Relaxed structures from a DFT study of the fcc Cu(111) / D022 Al3Ti(112) junction

They can include metastable forms and reference structures, such as a clean host or a free molecule. Learned potentials proposed many of the starting structures, and made any amorphous part.

The stack (Al45Cu75Ti15), relaxed in r2SCAN under constraints:
135
Lattice="7.4971 0 0 -4.1147 11.0188 0 0 0 33" pbc="T T F"
Cu 0.164 1.597 6.5
Cu 2.663 1.597 6.5
Cu 5.162 1.597 6.5
Cu -1.159 3.8 6.5
Cu 1.34 3.8 6.5
Cu 3.839 3.8 6.5
Cu 0.017 6.004 6.5
Cu 2.516 6.004 6.5
Cu 5.015 6.004 6.5
Cu -1.305 8.208 6.5
Cu 1.194 8.208 6.5
Cu 3.693 8.208 6.5
Cu -2.628 10.412 6.5
Cu -0.129 10.412 6.5
Cu 2.37 10.412 6.5
Cu 1.395 0.837 8.567
Cu 3.894 0.837 8.567
Cu 6.393 0.837 8.567
Cu 0.072 3.04 8.567
Cu 2.571 3.04 8.567
Cu 5.071 3.04 8.567
Cu -1.25 5.244 8.567
Cu 1.249 5.244 8.567
Cu 3.748 5.244 8.567
Cu -2.573 7.448 8.567
Cu -0.074 7.448 8.567
Cu 2.425 7.448 8.567
Cu -1.397 9.652 8.567
Cu 1.102 9.652 8.567
Cu 3.601 9.652 8.567
Cu 0.13 0.047 10.61
Cu 2.624 0.061 10.633
Cu 5.123 0.069 10.643
Cu 1.288 2.267 10.602
Cu 3.784 2.274 10.622
Cu 6.28 2.281 10.615
Cu -0.024 4.487 10.613
Cu 2.483 4.477 10.606
Cu 4.958 4.487 10.628
Cu -1.323 6.676 10.643
Cu 1.171 6.684 10.633
Cu 3.677 6.686 10.639
Cu -2.644 8.872 10.642
Cu -0.15 8.887 10.64
Cu 2.353 8.883 10.64
Cu -0.017 1.477 12.614
Cu 1.225 3.714 12.617
Cu -1.32 3.758 12.643
Cu 2.473 1.49 12.683
Cu 4.967 1.534 12.7
Cu 3.682 3.697 12.721
Cu -0.052 5.929 12.729
Cu 2.435 5.894 12.671
Cu 4.928 5.917 12.742
Cu -1.396 8.105 12.726
Cu 1.104 8.136 12.698
Cu 3.599 8.112 12.732
Cu -2.787 10.294 12.715
Cu -0.293 10.34 12.716
Cu 2.225 10.338 12.723
Cu -0.04 2.933 14.51
Cu 2.342 7.243 14.729
Cu 1.034 0.644 14.786
Cu 3.617 0.744 14.839
Cu 6.097 0.874 14.791
Cu 2.401 2.809 14.803
Cu 4.999 3.06 14.78
Cu 1.299 5.011 14.782
Cu 3.738 5.115 14.813
Cu -1.159 5.218 14.845
Cu -2.648 7.334 14.849
Cu -0.07 7.409 14.835
Cu -1.632 9.534 14.825
Cu 0.879 9.654 14.762
Cu 3.281 9.482 14.858
Al 1.603 8.438 16.832
Al 1.986 1.224 16.942
Al 4.659 1.906 16.931
Ti -0.159 2.875 16.944
Al 2.644 3.94 16.94
Al 5.34 4.676 16.924
Al 6.634 0.102 16.973
Al 0.66 5.725 16.965
Ti 3.458 6.562 17.013
Al -1.272 7.5 16.993
Al -3.043 9.351 16.985
Ti -0.371 10.21 17.023
Ti 0.8 0.039 19.204
Al 3.558 0.942 19.239
Al 6.343 1.86 19.228
Al 1.598 2.792 19.216
Ti 4.377 3.687 19.218
Al -0.339 4.612 19.199
Al -2.285 6.438 19.234
Ti 0.521 7.392 19.19
Al 3.305 8.291 19.212
Al 1.368 10.13 19.216
Al 2.437 5.542 19.252
Al -1.407 9.209 19.265
Ti 5.286 0.836 21.498
Al 0.572 1.753 21.503
Al 3.345 2.669 21.501
Al 6.131 3.587 21.502
Ti 1.407 4.504 21.497
Al 4.19 5.425 21.512
Al -0.524 6.342 21.488
Al 2.26 7.263 21.507
Ti -2.46 8.178 21.503
Al 0.331 9.104 21.506
Al 3.105 10.016 21.49
Al -1.61 10.932 21.515
Al 7.02 0.723 23.787
Ti 2.307 1.641 23.786
Al 5.092 2.558 23.784
Al 0.372 3.477 23.786
Al 3.15 4.396 23.787
Ti -1.563 5.314 23.786
Al 1.221 6.231 23.784
Al 3.998 7.15 23.786
Al -0.721 8.069 23.787
Ti 2.063 8.986 23.786
Al -2.65 9.904 23.784
Al 0.128 10.823 23.786
Al 1.268 0.609 26.067
Al 4.046 1.528 26.068
Ti -0.667 2.446 26.067
Al 2.117 3.364 26.066
Al 4.895 4.282 26.067
Al 0.175 5.201 26.068
Ti 2.959 6.119 26.067
Al -1.754 7.037 26.066
Al 1.024 7.955 26.067
Al 3.802 8.874 26.068
Ti -0.911 9.792 26.067
Al 1.873 10.709 26.066

The stack (Al45Cu75Ti15), relaxed in r2SCAN under constraints:
135
Lattice="7.4971 0 0 -4.1147 11.0188 0 0 0 33" pbc="T T F"
Cu 0.164 1.597 6.5
Cu 2.663 1.597 6.5
Cu 5.162 1.597 6.5
Cu -1.159 3.8 6.5
Cu 1.34 3.8 6.5
Cu 3.839 3.8 6.5
Cu 0.017 6.004 6.5
Cu 2.516 6.004 6.5
Cu 5.015 6.004 6.5
Cu -1.305 8.208 6.5
Cu 1.194 8.208 6.5
Cu 3.693 8.208 6.5
Cu -2.628 10.412 6.5
Cu -0.129 10.412 6.5
Cu 2.37 10.412 6.5
Cu 1.395 0.837 8.567
Cu 3.894 0.837 8.567
Cu 6.393 0.837 8.567
Cu 0.072 3.04 8.567
Cu 2.571 3.04 8.567
Cu 5.071 3.04 8.567
Cu -1.25 5.244 8.567
Cu 1.249 5.244 8.567
Cu 3.748 5.244 8.567
Cu -2.573 7.448 8.567
Cu -0.074 7.448 8.567
Cu 2.425 7.448 8.567
Cu -1.397 9.652 8.567
Cu 1.102 9.652 8.567
Cu 3.601 9.652 8.567
Cu 0.136 0.059 10.625
Cu 2.636 0.076 10.644
Cu 5.138 0.052 10.61
Cu 1.292 2.277 10.626
Cu 3.792 2.283 10.615
Cu 6.293 2.265 10.599
Cu -0.012 4.48 10.607
Cu 2.461 4.494 10.625
Cu 4.971 4.495 10.614
Cu -1.32 6.682 10.627
Cu 1.179 6.683 10.64
Cu -2.639 8.887 10.637
Cu -0.136 8.885 10.64
Cu 2.367 8.874 10.643
Cu 3.68 6.679 10.653
Cu 4.995 1.483 12.628
Cu -1.281 3.71 12.598
Cu 3.666 3.77 12.638
Cu -0.012 1.486 12.671
Cu 2.49 1.55 12.707
Cu 1.186 3.706 12.725
Cu -0.057 5.891 12.686
Cu 4.957 5.937 12.732
Cu -1.367 8.126 12.696
Cu 1.125 8.111 12.718
Cu 3.638 8.119 12.742
Cu -2.764 10.343 12.705
Cu -0.25 10.344 12.713
Cu 2.236 10.301 12.712
Cu 2.432 5.929 12.752
Cu 4.915 2.965 14.509
Cu -0.087 7.231 14.744
Cu -1.564 9.635 14.735
Cu 6.037 0.666 14.792
Cu 1.154 0.76 14.8
Cu 3.608 0.856 14.805
Cu -0.123 2.816 14.752
Cu 2.48 3.062 14.824
Cu -1.195 5.003 14.762
Cu 1.27 5.121 14.847
Cu 3.833 5.239 14.844
Cu 2.409 7.375 14.85
Cu 0.851 9.483 14.821
Cu 3.423 9.581 14.832
Cu -2.493 7.399 14.869
Al -0.835 8.374 16.829
Al 7.05 1.114 16.892
Al 2.247 1.855 16.938
Ti 5.042 2.903 16.942
Al 0.228 3.885 16.928
Al 4.226 0.062 16.966
Al 2.895 4.559 16.97
Al -1.749 5.684 16.972
Ti 1.14 6.599 17.021
Al 3.817 7.449 16.993
Al 2.044 9.296 16.98
Ti -2.683 10.251 17.012
Al 2.45 0.245 19.25
Al 5.227 1.172 19.196
Ti 0.507 2.095 19.208
Al 3.289 2.99 19.22
Al -1.458 3.921 19.226
Al 1.325 4.844 19.241
Ti 4.087 5.745 19.209
Al -0.599 6.675 19.214
Al -2.534 8.514 19.21
Ti 0.249 9.412 19.184
Al 3.056 10.365 19.224
Al 2.178 7.594 19.264
Al 0.694 0.357 21.508
Ti 3.478 1.279 21.496
Al 6.251 2.195 21.499
Al 1.538 3.112 21.498
Al 4.314 4.03 21.502
Ti -0.402 4.947 21.494
Al 2.381 5.871 21.514
Al -2.333 6.787 21.489
Al 0.439 7.699 21.504
Ti 3.23 8.625 21.5
Al -1.489 9.54 21.504
Al 1.295 10.461 21.483
Ti 6.448 0.469 23.783
Al 1.735 1.387 23.784
Al 4.512 2.305 23.783
Al -0.207 3.224 23.782
Ti 2.577 4.142 23.783
Al 5.361 5.06 23.784
Al 0.642 5.978 23.783
Al 3.419 6.897 23.782
Ti -1.294 7.815 23.783
Al 1.491 8.733 23.784
Al -3.229 9.651 23.783
Al -0.451 10.57 23.782
Al 4.709 0.582 26.065
Al -0.01 1.5 26.064
Al 2.767 2.419 26.063
Ti 5.551 3.337 26.064
Al 0.839 4.255 26.065
Al 3.616 5.173 26.064
Al -1.103 6.092 26.063
Ti 1.681 7.01 26.064
Al 4.465 7.928 26.065
Al -0.254 8.846 26.064
Al 2.523 9.765 26.063
Ti -2.19 10.683 26.064

The stack (Al45Cu75Ti15), relaxed in r2SCAN under constraints:
135
Lattice="7.4971 0 0 -4.1147 11.0188 0 0 0 33" pbc="T T F"
Cu 0.164 1.597 6.5
Cu 2.663 1.597 6.5
Cu 5.162 1.597 6.5
Cu -1.159 3.8 6.5
Cu 1.34 3.8 6.5
Cu 3.839 3.8 6.5
Cu 0.017 6.004 6.5
Cu 2.516 6.004 6.5
Cu 5.015 6.004 6.5
Cu -1.305 8.208 6.5
Cu 1.194 8.208 6.5
Cu 3.693 8.208 6.5
Cu -2.628 10.412 6.5
Cu -0.129 10.412 6.5
Cu 2.37 10.412 6.5
Cu 1.395 0.837 8.567
Cu 3.894 0.837 8.567
Cu 6.393 0.837 8.567
Cu 0.072 3.04 8.567
Cu 2.571 3.04 8.567
Cu 5.071 3.04 8.567
Cu -1.25 5.244 8.567
Cu 1.249 5.244 8.567
Cu 3.748 5.244 8.567
Cu -2.573 7.448 8.567
Cu -0.074 7.448 8.567
Cu 2.425 7.448 8.567
Cu -1.397 9.652 8.567
Cu 1.102 9.652 8.567
Cu 3.601 9.652 8.567
Cu 0.146 0.07 10.637
Cu 2.651 0.067 10.639
Cu 5.15 0.056 10.645
Cu 3.811 2.248 10.612
Cu 1.307 2.271 10.643
Cu 6.303 2.263 10.632
Cu -0.03 4.475 10.623
Cu 2.466 4.481 10.616
Cu 4.97 4.468 10.602
Cu -1.334 6.678 10.606
Cu 1.141 6.688 10.625
Cu 3.658 6.689 10.611
Cu -2.647 8.887 10.629
Cu -0.141 8.889 10.638
Cu 2.356 8.879 10.641
Cu 3.673 3.671 12.615
Cu 4.908 5.911 12.618
Cu 2.364 5.959 12.637
Cu 0.009 1.523 12.71
Cu 2.531 1.519 12.727
Cu 5.015 1.475 12.724
Cu -1.338 3.693 12.682
Cu 1.159 3.734 12.701
Cu -0.132 5.898 12.722
Cu -1.38 8.094 12.668
Cu 1.111 8.117 12.734
Cu 3.633 8.13 12.719
Cu -2.708 10.337 12.692
Cu -0.215 10.314 12.735
Cu 2.289 10.308 12.725
Cu 3.638 5.126 14.506
Cu -1.474 9.441 14.728
Cu 6.175 0.709 14.838
Cu 1.178 0.835 14.751
Cu 4.718 2.837 14.797
Cu -0.197 2.951 14.831
Cu 2.278 3.075 14.797
Cu -1.418 5.014 14.809
Cu 1.185 5.271 14.773
Cu -2.522 7.209 14.777
Cu -0.079 7.323 14.812
Cu 2.525 7.419 14.824
Cu 1.044 9.529 14.838
Cu 3.618 9.605 14.825
Cu 3.581 0.655 14.874
Al -2.187 10.677 16.828
Al 5.689 3.458 16.943
Al 0.867 4.141 16.93
Ti 3.552 5.12 16.943
Al -1.148 6.175 16.936
Al 1.546 6.914 16.917
Al 4.78 0.587 16.992
Ti -0.042 1.434 17.023
Al 2.847 2.345 16.985
Al 4.369 7.971 16.956
Ti -0.331 8.805 17.008
Al 2.433 9.753 16.985
Al 1.697 1.355 19.218
Ti 4.511 2.285 19.209
Al -0.228 3.186 19.238
Al 2.557 4.108 19.228
Al 5.309 5.037 19.215
Ti 0.59 5.932 19.215
Al 3.372 6.857 19.195
Al -1.35 7.786 19.247
Al 1.426 8.683 19.228
Ti -3.266 9.635 19.185
Al -0.481 10.536 19.21
Al 6.42 0.437 19.265
Al 0.662 0.33 21.505
Al 3.435 1.241 21.489
Al 6.218 2.159 21.514
Ti 1.503 3.082 21.495
Al 4.285 4 21.502
Al -0.439 4.915 21.499
Al 2.346 5.833 21.5
Ti -2.377 6.75 21.495
Al 0.406 7.672 21.509
Al 3.188 8.587 21.484
Al -1.524 9.508 21.504
Ti 1.253 10.423 21.501
Ti 2.396 0.215 23.783
Al 5.18 1.133 23.782
Al 0.46 2.051 23.783
Al 3.238 2.97 23.784
Ti 6.022 3.888 23.783
Al 1.309 4.806 23.782
Al 4.087 5.724 23.783
Al -0.633 6.643 23.784
Ti 2.151 7.561 23.783
Al -2.561 8.479 23.782
Al 0.216 9.397 23.783
Al 2.994 10.316 23.784
Al 4.134 0.102 26.065
Ti 6.918 1.02 26.064
Al 2.205 1.938 26.063
Al 4.983 2.856 26.064
Al 0.263 3.775 26.065
Ti 3.048 4.693 26.064
Al -1.665 5.611 26.063
Al 1.112 6.529 26.064
Al 3.89 7.448 26.065
Ti -0.823 8.366 26.064
Al 1.961 9.284 26.063
Al -2.758 10.202 26.064

The stack (Al45Cu74Ti15), relaxed in r2SCAN under constraints:
134
Lattice="7.4971 0 0 -4.1147 11.0188 0 0 0 33" pbc="T T F"
Cu 0.164 1.597 6.5
Cu 2.663 1.597 6.5
Cu 5.162 1.597 6.5
Cu -1.159 3.8 6.5
Cu 1.34 3.8 6.5
Cu 3.839 3.8 6.5
Cu 0.017 6.004 6.5
Cu 2.516 6.004 6.5
Cu 5.015 6.004 6.5
Cu -1.305 8.208 6.5
Cu 1.194 8.208 6.5
Cu 3.693 8.208 6.5
Cu -2.628 10.412 6.5
Cu -0.129 10.412 6.5
Cu 2.37 10.412 6.5
Cu 1.395 0.837 8.567
Cu 3.894 0.837 8.567
Cu 6.393 0.837 8.567
Cu 0.072 3.04 8.567
Cu 2.571 3.04 8.567
Cu 5.071 3.04 8.567
Cu -1.25 5.244 8.567
Cu 1.249 5.244 8.567
Cu 3.748 5.244 8.567
Cu -2.573 7.448 8.567
Cu -0.074 7.448 8.567
Cu 2.425 7.448 8.567
Cu -1.397 9.652 8.567
Cu 1.102 9.652 8.567
Cu 3.601 9.652 8.567
Cu 0.11 0.069 10.612
Cu 2.617 0.082 10.647
Cu 5.105 0.073 10.617
Cu 1.299 2.268 10.647
Cu 3.803 2.283 10.627
Cu 6.305 2.266 10.611
Cu 0.007 4.48 10.627
Cu 2.502 4.473 10.63
Cu 5 4.489 10.622
Cu -1.316 6.697 10.63
Cu 1.177 6.678 10.631
Cu 3.674 6.688 10.626
Cu -2.668 8.892 10.629
Cu -0.163 8.899 10.635
Cu 2.329 8.88 10.62
Cu -1.236 3.683 12.647
Cu 0.006 1.481 12.718
Cu 2.558 1.544 12.729
Cu 5.02 1.496 12.668
Cu 1.264 3.705 12.717
Cu 3.783 3.738 12.704
Cu -0.072 5.91 12.702
Cu 2.431 5.908 12.694
Cu 4.939 5.958 12.674
Cu 1.033 8.102 12.702
Cu 3.532 8.147 12.688
Cu -1.44 8.179 12.705
Cu 2.175 10.305 12.662
Cu -2.819 10.365 12.683
Cu -0.299 10.379 12.742
Cu 5.101 2.792 14.728
Cu -1.335 5.034 14.691
Cu -2.786 7.487 14.723
Cu 6.071 0.576 14.755
Cu 1.361 0.897 14.752
Cu 0.057 2.922 14.763
Cu 2.676 3.048 14.804
Cu 1.176 5.148 14.801
Cu 3.761 5.233 14.787
Cu -0.394 7.266 14.814
Cu 2.212 7.336 14.786
Cu 0.724 9.429 14.791
Cu 3.318 9.596 14.795
Cu -1.687 9.756 14.753
Ti 3.706 0.708 16.624
Al 6.487 1.764 16.831
Al 1.674 2.482 16.842
Al -2.043 6.267 16.772
Al 4.515 3.573 16.869
Al 2.561 5.318 16.931
Al 0.806 7.171 16.924
Al -1.109 8.94 16.883
Al 1.729 10.064 16.875
Al -3.094 10.73 16.85
Ti -0.189 4.389 16.953
Ti 3.472 8.027 16.967
Al 5.441 0.615 19.105
Ti 0.714 1.505 19.128
Al 3.507 2.433 19.079
Ti 4.369 5.209 19.107
Al -0.342 6.111 19.142
Al -2.269 7.962 19.133
Ti 0.539 8.876 19.125
Al -1.398 10.722 19.082
Al -1.221 3.357 19.163
Al 1.558 4.25 19.159
Al 2.442 7.026 19.196
Al 3.295 9.783 19.159
Al 7.194 0.494 21.413
Al 2.483 1.41 21.396
Ti 5.25 2.324 21.399
Al 0.536 3.244 21.427
Al 3.325 4.165 21.401
Al -1.391 5.084 21.422
Ti 1.389 5.996 21.423
Al 4.186 6.931 21.422
Al -0.541 7.84 21.405
Al 2.241 8.756 21.433
Ti -2.467 9.688 21.394
Al 0.304 10.595 21.401
Al 1.445 0.386 23.695
Al 4.223 1.305 23.696
Al -0.497 2.223 23.697
Ti 2.287 3.141 23.696
Al 5.071 4.059 23.695
Al 0.352 4.977 23.696
Al 3.129 5.896 23.697
Ti -1.583 6.814 23.696
Al 1.201 7.732 23.695
Al 3.978 8.65 23.696
Al -0.741 9.569 23.697
Ti 2.043 10.487 23.696
Ti 3.183 0.273 25.977
Al 5.968 1.191 25.976
Al 1.248 2.11 25.977
Al 4.026 3.028 25.978
Ti -0.687 3.946 25.977
Al 2.097 4.864 25.976
Al 4.875 5.783 25.977
Al 0.155 6.701 25.978
Ti 2.939 7.619 25.977
Al -1.774 8.537 25.976
Al 1.004 9.456 25.977
Al -3.716 10.374 25.978

The stack (Al45Cu74Ti15), relaxed in r2SCAN under constraints:
134
Lattice="7.4971 0 0 -4.1147 11.0188 0 0 0 33" pbc="T T F"
Cu 0.164 1.597 6.5
Cu 2.663 1.597 6.5
Cu 5.162 1.597 6.5
Cu -1.159 3.8 6.5
Cu 1.34 3.8 6.5
Cu 3.839 3.8 6.5
Cu 0.017 6.004 6.5
Cu 2.516 6.004 6.5
Cu 5.015 6.004 6.5
Cu -1.305 8.208 6.5
Cu 1.194 8.208 6.5
Cu 3.693 8.208 6.5
Cu -2.628 10.412 6.5
Cu -0.129 10.412 6.5
Cu 2.37 10.412 6.5
Cu 1.395 0.837 8.567
Cu 3.894 0.837 8.567
Cu 6.393 0.837 8.567
Cu 0.072 3.04 8.567
Cu 2.571 3.04 8.567
Cu 5.071 3.04 8.567
Cu -1.25 5.244 8.567
Cu 1.249 5.244 8.567
Cu 3.748 5.244 8.567
Cu -2.573 7.448 8.567
Cu -0.074 7.448 8.567
Cu 2.425 7.448 8.567
Cu -1.397 9.652 8.567
Cu 1.102 9.652 8.567
Cu 3.601 9.652 8.567
Cu 0.153 0.083 10.62
Cu 2.647 0.072 10.65
Cu 5.141 0.076 10.642
Cu 1.327 2.275 10.646
Cu 3.83 2.261 10.641
Cu -0.015 4.475 10.623
Cu 2.489 4.469 10.622
Cu 4.985 4.474 10.625
Cu -1.354 6.686 10.618
Cu 1.142 6.686 10.604
Cu 3.655 6.678 10.608
Cu -2.659 8.89 10.605
Cu -0.17 8.9 10.637
Cu 2.335 8.891 10.613
Cu 6.317 2.269 10.651
Cu 2.345 5.954 12.627
Cu 3.562 8.106 12.646
Cu 0.083 1.533 12.717
Cu 2.586 1.502 12.748
Cu -1.3 3.731 12.699
Cu 1.213 3.747 12.704
Cu 3.705 3.685 12.691
Cu -0.165 5.943 12.668
Cu 4.849 5.907 12.684
Cu -1.458 8.118 12.703
Cu 1.075 8.126 12.66
Cu -2.707 10.303 12.685
Cu -0.208 10.332 12.748
Cu 2.312 10.342 12.663
Cu 5.076 1.506 12.777
Cu 3.448 5.152 14.651
Cu 1.042 5.322 14.683
Cu -0.13 7.464 14.74
Cu 3.597 9.406 14.714
Cu 1.193 9.527 14.688
Cu 1.327 0.681 14.751
Cu 6.408 0.711 14.839
Cu -0.091 3.022 14.764
Cu 2.342 2.974 14.831
Cu -1.453 5.198 14.819
Cu 4.71 7.258 14.785
Cu -1.415 9.535 14.804
Cu 3.838 0.743 14.924
Cu 4.905 2.969 14.863
Al 2.262 7.33 16.164
Al 2.528 0.017 16.89
Al -1.263 3.739 16.899
Al 1.526 4.51 16.896
Al -0.5 6.425 16.89
Al -2.415 8.347 16.909
Al 3.087 10.204 16.918
Al 5.319 0.972 16.99
Ti 0.58 1.821 16.982
Al 3.442 2.753 16.981
Ti 4.217 5.501 16.957
Ti 0.31 9.16 16.957
Ti 1.3 6.351 19.049
Al 4.031 7.25 19.138
Al 2.089 9.064 19.136
Al 7.048 0.818 19.228
Al 2.332 1.73 19.195
Ti 5.134 2.667 19.195
Al 0.413 3.571 19.182
Al 3.201 4.496 19.2
Al -1.537 5.414 19.183
Al -0.691 8.144 19.189
Ti -2.632 9.998 19.162
Al 0.157 10.899 19.193
Al 0.23 5.313 21.424
Al 3 6.219 21.446
Al 1.062 8.055 21.443
Al 3.828 8.958 21.437
Al 1.305 0.704 21.47
Al 4.078 1.617 21.455
Al -0.625 2.546 21.47
Ti 2.153 3.464 21.452
Al 4.938 4.387 21.465
Ti -1.722 7.135 21.451
Al -0.879 9.877 21.467
Ti 1.9 10.8 21.459
Ti 3.048 0.596 23.738
Al 5.832 1.514 23.737
Al 1.113 2.432 23.738
Al 3.89 3.351 23.739
Ti -0.823 4.269 23.738
Al 1.962 5.187 23.737
Al 4.739 6.105 23.738
Al 0.02 7.024 23.739
Ti 2.804 7.942 23.738
Al -1.909 8.86 23.737
Al 0.869 9.778 23.738
Al -3.851 10.697 23.739
Al 4.786 0.483 26.02
Ti 0.074 1.401 26.019
Al 2.858 2.319 26.018
Al 5.635 3.237 26.019
Al 0.916 4.156 26.02
Ti 3.7 5.074 26.019
Al -1.013 5.992 26.018
Al 1.765 6.91 26.019
Al 4.542 7.829 26.02
Ti -0.171 8.747 26.019
Al 2.614 9.665 26.018
Al -2.106 10.583 26.019

The stack (Al45Cu73Ti15), relaxed in r2SCAN under constraints:
133
Lattice="7.4971 0 0 -4.1147 11.0188 0 0 0 33" pbc="T T F"
Cu 0.164 1.597 6.5
Cu 2.663 1.597 6.5
Cu 5.162 1.597 6.5
Cu -1.159 3.8 6.5
Cu 1.34 3.8 6.5
Cu 3.839 3.8 6.5
Cu 0.017 6.004 6.5
Cu 2.516 6.004 6.5
Cu 5.015 6.004 6.5
Cu -1.305 8.208 6.5
Cu 1.194 8.208 6.5
Cu 3.693 8.208 6.5
Cu -2.628 10.412 6.5
Cu -0.129 10.412 6.5
Cu 2.37 10.412 6.5
Cu 1.395 0.837 8.567
Cu 3.894 0.837 8.567
Cu 6.393 0.837 8.567
Cu 0.072 3.04 8.567
Cu 2.571 3.04 8.567
Cu 5.071 3.04 8.567
Cu -1.25 5.244 8.567
Cu 1.249 5.244 8.567
Cu 3.748 5.244 8.567
Cu -2.573 7.448 8.567
Cu -0.074 7.448 8.567
Cu 2.425 7.448 8.567
Cu -1.397 9.652 8.567
Cu 1.102 9.652 8.567
Cu 3.601 9.652 8.567
Cu 0.154 0.063 10.64
Cu 2.644 0.07 10.641
Cu 5.154 0.071 10.638
Cu 1.318 2.277 10.628
Cu 3.817 2.273 10.621
Cu 6.319 2.274 10.627
Cu -0.016 4.477 10.613
Cu 2.473 4.485 10.622
Cu 4.971 4.482 10.607
Cu -1.349 6.683 10.6
Cu 1.161 6.683 10.607
Cu 3.648 6.698 10.645
Cu -2.664 8.893 10.638
Cu -0.148 8.887 10.616
Cu 2.35 8.882 10.659
Cu -0.13 5.939 12.644
Cu -1.412 8.111 12.641
Cu 0.059 1.493 12.691
Cu 2.556 1.532 12.689
Cu 5.065 1.54 12.696
Cu 1.177 3.724 12.699
Cu 3.676 3.748 12.665
Cu -1.317 3.763 12.655
Cu 2.351 5.915 12.713
Cu 4.884 5.936 12.672
Cu 1.081 8.083 12.698
Cu -0.197 10.312 12.681
Cu 2.307 10.31 12.739
Cu 3.606 8.109 12.808
Cu -2.698 10.317 12.758
Cu 3.812 0.708 14.704
Cu -0.199 2.957 14.682
Cu 4.859 3.086 14.699
Cu 3.704 5.321 14.735
Cu -1.406 6.731 14.693
Cu -1.338 9.363 14.744
Cu 1.097 9.463 14.723
Cu 1.33 0.787 14.816
Cu 6.252 0.76 14.816
Cu 2.397 3.046 14.787
Cu 0.865 5.172 14.766
Cu 2.303 7.326 14.792
Cu 3.623 9.576 14.892
Al -1.158 4.981 16.43
Al -0.231 7.897 16.617
Ti 4.42 6.932 16.748
Al 2.795 1.459 16.821
Al 3.634 4.126 16.847
Al 2.471 8.764 16.847
Al -0.014 0.459 16.924
Al 5.611 2.25 16.856
Ti 0.805 3.201 16.928
Al 1.752 5.977 16.869
Al -2.22 9.702 16.923
Ti 0.536 10.577 16.925
Ti 5.388 4.048 19.029
Al -1.303 6.789 18.985
Ti 1.723 0.367 19.119
Al 4.498 1.277 19.12
Al 2.56 3.131 19.12
Al 0.621 4.956 19.088
Al 3.43 5.876 19.088
Ti 1.447 7.697 19.081
Al 4.244 8.601 19.107
Al -0.488 9.521 19.131
Al 2.296 10.445 19.136
Al -0.214 2.191 19.151
Al 5.165 5.767 21.347
Al 3.464 0.243 21.396
Ti 6.243 1.161 21.391
Al 1.538 2.09 21.396
Al 4.32 3.014 21.363
Al -0.403 3.921 21.386
Ti 2.376 4.845 21.372
Al 0.421 6.664 21.359
Al 3.216 7.581 21.385
Ti -1.506 8.505 21.377
Al 1.275 9.42 21.396
Al -3.439 10.339 21.383
Al 5.208 0.136 23.665
Al 0.489 1.055 23.666
Ti 3.273 1.973 23.665
Al 6.057 2.89 23.663
Al 1.337 3.809 23.665
Al 4.115 4.728 23.666
Ti -0.598 5.646 23.665
Al 2.186 6.563 23.663
Al -2.533 7.482 23.665
Al 0.244 8.401 23.666
Ti 3.029 9.318 23.665
Al -1.684 10.236 23.663
Al 6.953 0.023 25.945
Al 2.234 0.941 25.946
Al 5.011 1.86 25.947
Ti 0.298 2.778 25.946
Al 3.083 3.696 25.945
Al -1.637 4.614 25.946
Al 1.141 5.533 25.947
Ti 3.925 6.451 25.946
Al -0.788 7.369 25.945
Al 1.99 8.287 25.946
Al -2.73 9.206 25.947
Ti 0.054 10.124 25.946

One of the parted halves (Cu75), relaxed in r2SCAN with the first 30 atoms held:
75
Lattice="7.4971 0 0 -4.1147 11.0188 0 0 0 33" pbc="T T F"
Cu 0.164 1.597 6.5
Cu 2.663 1.597 6.5
Cu 5.162 1.597 6.5
Cu -1.159 3.8 6.5
Cu 1.34 3.8 6.5
Cu 3.839 3.8 6.5
Cu 0.017 6.004 6.5
Cu 2.516 6.004 6.5
Cu 5.015 6.004 6.5
Cu -1.305 8.208 6.5
Cu 1.194 8.208 6.5
Cu 3.693 8.208 6.5
Cu -2.628 10.412 6.5
Cu -0.129 10.412 6.5
Cu 2.37 10.412 6.5
Cu 1.395 0.837 8.567
Cu 3.894 0.837 8.567
Cu 6.393 0.837 8.567
Cu 0.072 3.04 8.567
Cu 2.571 3.04 8.567
Cu 5.071 3.04 8.567
Cu -1.25 5.244 8.567
Cu 1.249 5.244 8.567
Cu 3.748 5.244 8.567
Cu -2.573 7.448 8.567
Cu -0.074 7.448 8.567
Cu 2.425 7.448 8.567
Cu -1.397 9.652 8.567
Cu 1.102 9.652 8.567
Cu 3.601 9.652 8.567
Cu 0.125 0.08 10.626
Cu 2.624 0.081 10.626
Cu 5.123 0.081 10.626
Cu 1.302 2.284 10.627
Cu 3.8 2.284 10.626
Cu 6.299 2.284 10.627
Cu -0.022 4.487 10.626
Cu 2.477 4.487 10.626
Cu 4.976 4.488 10.626
Cu -1.344 6.691 10.626
Cu 1.155 6.691 10.626
Cu 3.654 6.692 10.626
Cu -2.667 8.895 10.626
Cu -0.168 8.895 10.626
Cu 2.331 8.896 10.626
Cu 0.031 1.528 12.686
Cu 2.53 1.528 12.686
Cu 5.029 1.528 12.686
Cu -1.291 3.732 12.686
Cu 1.208 3.731 12.685
Cu 3.707 3.732 12.685
Cu -0.115 5.935 12.685
Cu 2.384 5.935 12.685
Cu 4.883 5.936 12.686
Cu -1.439 8.138 12.685
Cu 1.061 8.139 12.685
Cu 3.56 8.139 12.685
Cu -2.76 10.343 12.685
Cu -0.261 10.343 12.685
Cu 2.238 10.343 12.685
Cu 1.267 0.77 14.73
Cu 3.767 0.771 14.729
Cu 6.265 0.771 14.73
Cu -0.055 2.974 14.73
Cu 2.444 2.974 14.729
Cu 4.943 2.974 14.729
Cu -1.378 5.178 14.73
Cu 1.121 5.178 14.729
Cu 3.62 5.178 14.73
Cu -2.7 7.382 14.731
Cu -0.202 7.381 14.73
Cu 2.297 7.382 14.73
Cu -1.525 9.585 14.729
Cu 0.974 9.586 14.729
Cu 3.473 9.585 14.729
